Relaxed structures: CaCo2Si2N

In CaCo2Si2N, one N atom in 5 was replaced by B, O or P. All runs used one cell of 30 atoms, in which the atoms and the lattice relaxed.

CaCo2Si2N (I4/mmm), relaxed in PBEsol:
{"group": "I4/mmm", "cell": {"a": 3.692, "c": 11.785}, "sites": [["Ca", "2a", 0, 0, 0], ["Co", "4d", 0, 0.5, 0.25], ["N", "2b", 0, 0, 0.5], ["Si", "4e", 0, 0, 0.3533]]}

B substituting for N in CaCo2Si2N (I4/mmm), 1 in 5, relaxed in r2SCAN:
{"group": "I4/m", "cell": {"a": 8.336, "c": 11.853}, "sites": [["B", "2a", 0, 0, 0], ["Ca", "2b", 0, 0, 0.5], ["Ca", "8h", 0.1027, 0.3035, 0], ["Co", "4d", 0, 0.5, 0.25], ["Co", "16i", 0.1018, 0.7968, 0.2547], ["N", "8h", 0.098, 0.3001, 0.5], ["Si", "4e", 0, 0, 0.1571], ["Si", "16i", 0.0995, 0.3012, 0.3542]]}

B substituting for N in CaCo2Si2N (I4/mmm), 1 in 5, relaxed in PBEsol:
{"group": "I4/m", "cell": {"a": 8.285, "c": 11.889}, "sites": [["B", "2b", 0, 0, 0.5], ["Ca", "2a", 0, 0, 0], ["Ca", "8h", 0.1028, 0.3033, 0.5], ["Co", "4d", 0, 0.5, 0.25], ["Co", "16i", 0.1016, 0.7969, 0.2452], ["N", "8h", 0.0978, 0.3004, 0], ["Si", "4e", 0, 0, 0.3433], ["Si", "16i", 0.1, 0.3016, 0.1455]]}

O substituting for N in CaCo2Si2N (I4/mmm), 1 in 5, relaxed in r2SCAN:
{"group": "I4/m", "cell": {"a": 8.336, "c": 11.696}, "sites": [["Ca", "2a", 0, 0, 0], ["Ca", "8h", 0.1022, 0.6947, 0.5], ["Co", "4d", 0, 0.5, 0.25], ["Co", "16i", 0.0996, 0.1998, 0.2511], ["N", "8h", 0.1006, 0.7003, 0], ["O", "2b", 0, 0, 0.5], ["Si", "4e", 0, 0, 0.3497], ["Si", "16i", 0.1003, 0.7004, 0.1476]]}

O substituting for N in CaCo2Si2N (I4/mmm), 1 in 5, relaxed in PBEsol:
{"group": "I4/m", "cell": {"a": 8.292, "c": 11.727}, "sites": [["Ca", "2b", 0, 0, 0.5], ["Ca", "8h", 0.1023, 0.3057, 0], ["Co", "4d", 0, 0.5, 0.25], ["Co", "16i", 0.0997, 0.8, 0.2489], ["N", "8h", 0.1005, 0.2998, 0.5], ["O", "2a", 0, 0, 0], ["Si", "4e", 0, 0, 0.1502], ["Si", "16i", 0.1001, 0.2995, 0.3525]]}

P substituting for N in CaCo2Si2N (I4/mmm), 1 in 5, relaxed in r2SCAN:
{"group": "I4/m", "cell": {"a": 8.397, "c": 11.998}, "sites": [["Ca", "2b", 0, 0, 0.5], ["Ca", "8h", 0.1072, 0.3117, 0], ["Co", "4d", 0, 0.5, 0.25], ["Co", "16i", 0.1043, 0.7913, 0.2602], ["N", "8h", 0.1034, 0.3054, 0.5], ["P", "2a", 0, 0, 0], ["Si", "4e", 0, 0, 0.182], ["Si", "16i", 0.1011, 0.3039, 0.3556]]}

P substituting for N in CaCo2Si2N (I4/mmm), 1 in 5, relaxed in PBEsol:
{"group": "I4/m", "cell": {"a": 8.35, "c": 12.023}, "sites": [["Ca", "2b", 0, 0, 0.5], ["Ca", "8h", 0.1074, 0.3118, 0], ["Co", "4d", 0, 0.5, 0.25], ["Co", "16i", 0.1041, 0.7911, 0.2604], ["N", "8h", 0.1037, 0.3059, 0.5], ["P", "2a", 0, 0, 0], ["Si", "4e", 0, 0, 0.1815], ["Si", "16i", 0.1016, 0.3044, 0.3557]]}
